Relaxed point defects in LiInSiTe4 (P2221)

Each is one defect in a periodic cell, named by the atoms that it adds and removes. Nearby atoms may have rearranged, and its site needn't be the most stable one. Unless it was free, the lattice is the bulk crystal's, which may come from another functional.

One Te vacancy (In8Li8Si8Te31, charge +2), relaxed in r2SCAN+rVV10:
55
Lattice="6.4711 -11.137 0 6.4711 11.137 0 6.4711 0 12.792" pbc="T T T"
Te 8.054 -5.668 0.006
Te 8.05 5.56 0.028
Te 4.889 7.994 0.034
Li 6.432 -9.615 1.498
In 3.195 -1.683 1.51
Li 6.529 1.645 1.526
Si 6.507 -4.402 1.56
In 9.712 -1.543 1.634
Si 6.469 6.787 1.587
Te 5.06 -5.991 3.022
Te 5.095 -0.215 3.009
Te 8.125 -3.325 3.161
Te 8.033 3.214 3.214
Te 4.884 5.583 3.175
Te 8.084 7.903 3.184
Te 11.341 0.083 3.264
Li 12.875 -1.676 4.714
Li 6.615 -1.733 4.77
Si 6.453 4.391 4.756
In 9.652 1.655 4.858
In 3.822 1.099 4.994
Si 12.076 5.305 5.455
Te 14.555 -0.022 6.218
Te 11.247 -7.865 6.339
Te 7.936 -5.58 6.401
Te 11.246 -3.171 6.397
Te 7.971 0.021 6.396
Te 7.936 5.628 6.399
Te 11.462 7.825 6.49
Te 11.049 3.33 6.653
Li 13.037 1.76 7.819
Si 12.833 -4.321 7.976
In 16.024 -1.627 8.002
In 9.711 -1.465 7.998
Li 6.451 1.687 7.978
Si 6.668 -4.313 8.202
Te 4.89 -0.064 9.458
Te 11.474 0.111 9.463
Te 11.361 -5.62 9.578
Te 14.462 -3.244 9.582
Te 8.116 3.217 9.553
Te 14.56 3.207 9.61
Te 8.202 -3.086 9.719
Te 11.48 5.658 9.696
Si 12.978 -6.822 11.141
In 16.159 1.477 11.118
In 9.778 1.589 11.118
Li 12.886 -1.568 11.159
Si 12.986 4.316 11.242
Li 12.927 9.59 11.207
Te 11.375 -8.038 12.674
Te 8.116 0.029 12.747
Te 11.374 -3.273 12.766
Te 14.516 -0.039 12.768
Te 11.342 3.2 12.777

One Te vacancy (In8Li8Si8Te31), relaxed in r2SCAN+rVV10:
55
Lattice="6.4711 -11.137 0 6.4711 11.137 0 6.4711 0 12.792" pbc="T T T"
Te 8.019 -0.001 0.017
Te 4.861 7.97 0.027
Te 4.909 -3.254 0.24
Li 6.421 -9.5 1.473
In 9.719 -1.523 1.625
Si 6.464 6.788 1.578
Si 6.628 -4.428 1.691
In 3.223 -1.502 1.69
Li 6.415 1.599 1.66
Te 11.438 0.054 3.192
Te 8.091 3.191 3.224
Te 4.899 5.552 3.16
Te 8.071 7.897 3.186
Te 5.415 -6.042 3.255
Te 8.085 -3.099 3.277
Te 4.501 0.386 3.3
Li 6.318 -1.359 4.698
In 9.115 -9.094 4.824
Li 12.952 -1.62 4.782
In 9.787 1.617 4.827
Si 6.448 4.338 4.765
Si 6.989 -7.22 4.927
Te 11.25 -7.888 6.306
Te 11.365 7.929 6.274
Te 11.344 -3.186 6.395
Te 14.409 0.03 6.429
Te 8.066 0.051 6.372
Te 11.514 3.161 6.406
Te 8.003 5.529 6.383
Te 8.168 -5.586 6.49
Li 6.405 1.641 7.934
Si 12.927 6.779 7.91
In 9.746 9.591 7.863
Si 12.944 -4.336 7.971
In 9.693 -1.564 7.972
Li 12.87 1.495 8.146
Te 8.023 -3.194 9.513
Te 14.576 -3.16 9.485
Te 4.897 -0.011 9.547
Te 11.386 5.568 9.541
Te 11.408 -5.508 9.626
Te 8.054 3.171 9.595
Te 14.533 3.168 9.587
Te 11.337 -0.12 9.702
Si 12.936 4.343 11.147
Si 12.963 -6.777 11.181
In 9.674 1.538 11.202
In 16.157 1.53 11.161
Li 12.924 9.514 11.151
Li 12.956 -1.745 11.273
Te 11.318 -7.922 12.719
Te 11.359 3.177 12.731
Te 14.574 -5.589 12.765
Te 7.999 -0.035 12.787
Te 14.477 5.578 12.754

One Te vacancy (In8Li8Si8Te31, charge -2), relaxed in r2SCAN+rVV10:
55
Lattice="6.4711 -11.137 0 6.4711 11.137 0 6.4711 0 12.792" pbc="T T T"
Te 4.999 -3.353 0.043
Te 8.09 0.006 0.009
Te 8 5.569 -0.001
Te 4.825 7.968 0.028
Li 6.444 -9.493 1.516
Si 6.732 -4.749 1.503
In 3.342 -1.659 1.468
Li 6.467 1.589 1.573
Si 6.446 6.811 1.577
In 9.654 -1.597 1.705
Te 8.058 7.99 3.116
Te 7.999 -7.914 3.209
Te 8.052 -3.189 3.247
Te 4.882 -0.02 3.164
Te 11.392 0.039 3.179
Te 8.076 3.179 3.201
Te 4.915 5.562 3.177
Te 4.915 -5.464 3.304
In 9.681 -9.57 4.726
Si 6.391 -6.78 4.822
Li 6.466 -1.616 4.775
Li 12.95 -1.575 4.767
In 9.71 1.558 4.806
Si 6.477 4.342 4.768
Te 11.336 -7.969 6.325
Te 7.995 -5.606 6.432
Te 11.335 -3.15 6.359
Te 8.021 -0.001 6.392
Te 14.526 -0.001 6.393
Te 11.328 3.151 6.433
Te 7.992 5.605 6.361
Te 11.333 7.975 6.47
Si 12.865 -4.355 7.974
In 9.712 -1.556 7.98
Li 6.468 1.614 8.009
Li 12.954 1.582 8.016
Si 12.947 6.796 8.02
In 9.68 9.574 8.072
Te 11.395 -5.68 9.488
Te 8.05 3.183 9.542
Te 11.352 -11.108 9.627
Te 8.076 -3.175 9.585
Te 14.474 -3.225 9.589
Te 11.397 -0.034 9.603
Te 11.384 5.576 9.611
Te 14.526 3.15 9.678
In 9.66 1.597 11.085
Si 12.914 4.33 11.215
Li 12.937 9.551 11.216
Si 13.212 -6.391 11.29
Li 12.915 -1.64 11.27
In 16.283 1.664 11.327
Te 11.467 -7.777 12.749
Te 8.091 -0.007 12.78
Te 11.296 3.171 12.766

One Te vacancy (In8Li8Si8Te31, charge -1, atomic moments summing to 0.6 μB), relaxed in r2SCAN+rVV10:
55
Lattice="6.4711 -11.137 0 6.4711 11.137 0 6.4711 0 12.792" pbc="T T T"
Te 8.072 -5.655 0.036
Te 8.042 -0.028 0.016
Te 4.885 7.989 0.023
Te 4.909 -3.279 0.116
Te 1.584 -0.014 0.065
Li 6.554 -9.44 1.615
Si 6.483 6.808 1.587
Si 6.543 -4.432 1.671
In 3.335 -1.539 1.67
In 9.742 -1.531 1.651
Li 6.461 1.544 1.659
Te 8.103 -3.18 3.23
Te 11.434 0.073 3.223
Te 8.083 3.185 3.221
Te 4.916 5.574 3.162
Te 8.085 7.94 3.174
Te 5.179 -5.833 3.277
Te 4.757 0.16 3.293
In 9.083 -9.105 4.36
Li 6.423 -1.515 4.739
Li 12.973 -1.588 4.837
Si 6.42 4.304 4.773
Si 6.781 -7.12 4.897
In 9.754 1.622 4.86
Te 11.186 -7.997 6.173
Te 14.479 0.128 6.34
Te 11.326 -3.196 6.405
Te 8.044 0.023 6.392
Te 7.981 5.52 6.375
Te 11.355 7.95 6.366
Te 8.08 -5.571 6.503
Te 11.355 3.238 6.47
Li 6.367 1.675 7.896
In 9.687 9.658 7.855
Si 12.94 -4.348 7.969
In 9.7 -1.557 7.997
Li 12.876 1.538 8.036
Si 12.935 6.81 7.987
Te 14.564 -3.161 9.49
Te 11.421 -5.584 9.594
Te 8.036 -3.148 9.585
Te 4.898 0.001 9.552
Te 8.062 3.144 9.602
Te 14.524 3.161 9.608
Te 11.384 5.592 9.611
Te 11.379 -0.079 9.669
Si 12.967 -6.817 11.195
Li 12.968 -1.721 11.248
In 9.699 1.528 11.213
In 16.167 1.53 11.178
Si 12.941 4.337 11.183
Li 12.941 9.586 11.202
Te 11.353 -7.972 12.76
Te 11.374 3.154 12.769
Te 14.492 5.566 12.781

One Te vacancy (In8Li8Si8Te31, charge +1, atomic moments summing to 0.5 μB), loosely relaxed in r2SCAN+rVV10:
55
Lattice="6.4711 -11.137 0 6.4711 11.137 0 6.4711 0 12.792" pbc="T T T"
Te 4.814 3.216 0.011
Te 4.824 7.958 0.004
Te 5.038 -3.277 0.118
Te 8.013 -0.007 0.086
In 3.208 -1.555 1.422
Li 6.504 -9.504 1.605
Li 6.411 1.612 1.641
Si 6.456 6.821 1.561
In 9.713 -1.563 1.663
Si 5.921 -3.488 2.492
Te 8.082 7.986 3.091
Te 8.036 -7.91 3.246
Te 8.308 -3.41 3.247
Te 4.886 -0.107 3.17
Te 11.393 0.05 3.191
Te 8.105 3.16 3.182
Te 4.941 5.55 3.155
Te 11.332 5.498 3.304
In 9.734 -9.587 4.735
Si 6.509 4.335 4.732
Li 6.598 -1.693 4.766
Li 12.988 -1.568 4.752
In 9.708 1.555 4.827
Si 6.448 -6.825 4.893
Te 11.388 -7.95 6.315
Te 11.32 -3.146 6.319
Te 8.045 5.619 6.298
Te 8 0.009 6.401
Te 14.547 0.011 6.383
Te 8.026 -5.625 6.465
Te 11.339 3.131 6.464
Te 11.388 7.962 6.454
Si 12.961 -4.291 7.848
In 9.696 -1.551 7.963
Li 12.996 1.576 8.015
Li 6.509 1.658 7.986
Si 12.965 6.789 8.029
In 9.723 9.597 8.003
Te 11.337 -5.519 9.459
Te 14.502 -3.214 9.538
Te 8.272 3.334 9.523
Te 11.362 -11.071 9.621
Te 8.109 -3.192 9.591
Te 11.398 -0.033 9.581
Te 11.402 5.6 9.641
Te 14.54 3.189 9.673
Si 12.63 -7.254 10.596
Li 12.958 -1.611 11.224
In 9.762 1.526 11.192
Si 12.924 4.342 11.236
Li 12.906 9.501 11.154
In 16.127 1.544 11.278
Te 11.479 -7.823 12.697
Te 7.977 0.039 12.705
Te 14.492 5.578 12.79
